Relaxed surfaces of Na3Ti14N18 (P-31m)

Miller indices refer to the conventional cell with roughly a = 5.2 Å, c = 15.5 Å. A slab's termination, or an adsorbate's site, needn't be the most stable one. Unless it was free, the lattice is the bulk crystal's, which may come from another functional.

A (0001) slab (18 N, 3 Na and 14 Ti atoms), relaxed in r2SCAN:
35
Lattice="5.2121 0 0 -2.6061 4.5138 0 0 0 30.3493" pbc="T T F"
Na 2.606 1.505 7.633
N 1.749 0.017 9.25
N 4.323 1.506 9.25
N 1.746 2.991 9.25
Ti 0.845 1.502 10.119
Ti -1.728 3.031 10.119
Ti 0.883 4.495 10.119
N 0 0 11.501
N 2.606 1.505 11.548
N 0 3.009 11.527
Ti 1.717 0.007 12.738
Ti 4.348 1.484 12.738
Ti 1.754 3.023 12.738
N 0.899 1.559 13.882
N -1.706 2.956 13.882
N 0.806 4.513 13.882
Na 0 0 15.175
Ti 2.606 1.505 15.178
Ti 0 3.009 15.171
N 1.8 0.001 16.468
N 4.312 1.558 16.468
N 1.707 2.955 16.468
Ti 0.852 1.49 17.611
Ti -1.741 3.03 17.611
Ti 0.889 4.507 17.611
N 0 0 18.848
N 2.606 1.505 18.822
N 0 3.009 18.802
Ti 1.723 0.019 20.23
Ti 4.334 1.483 20.23
Ti 1.761 3.012 20.23
N 0.86 1.523 21.099
N -1.717 3.008 21.099
N 0.857 4.497 21.099
Na 0 3.009 22.716

A (0001) slab with H2O added as an adsorbate (2 H, 18 N, 3 Na, 1 O and 14 Ti atoms), relaxed in r2SCAN with the first 28 atoms held:
38
Lattice="5.2121 0 0 -2.6061 4.5138 0 0 0 30.3493" pbc="T T F"
Na 2.606 1.505 6.383
N 1.749 0.017 8
N 4.323 1.506 8
N 1.746 2.991 8
Ti 0.845 1.502 8.869
Ti -1.728 3.031 8.869
Ti 0.883 4.495 8.869
N 0 0 10.251
N 2.606 1.505 10.298
N 0 3.009 10.277
Ti 1.717 0.007 11.488
Ti 4.348 1.484 11.488
Ti 1.754 3.023 11.488
N 0.899 1.559 12.632
N -1.706 2.956 12.632
N 0.806 4.513 12.632
Na 0 0 13.925
Ti 2.606 1.505 13.928
Ti 0 3.009 13.921
N 1.8 0.001 15.218
N 4.312 1.558 15.218
N 1.707 2.955 15.218
Ti 0.852 1.49 16.361
Ti -1.741 3.03 16.361
Ti 0.889 4.507 16.361
N 0 0 17.598
N 2.606 1.505 17.572
N 0 3.009 17.552
Ti 1.744 3.016 18.945
Ti 1.729 0.018 18.994
Ti 4.339 1.482 18.984
N 0.865 1.523 19.836
N -1.725 3.008 19.856
N 0.861 4.497 19.854
H 2.864 2.836 21.395
Na 0.19 2.943 21.628
H 2.586 1.649 22.299
O 2.61 2.611 22.352
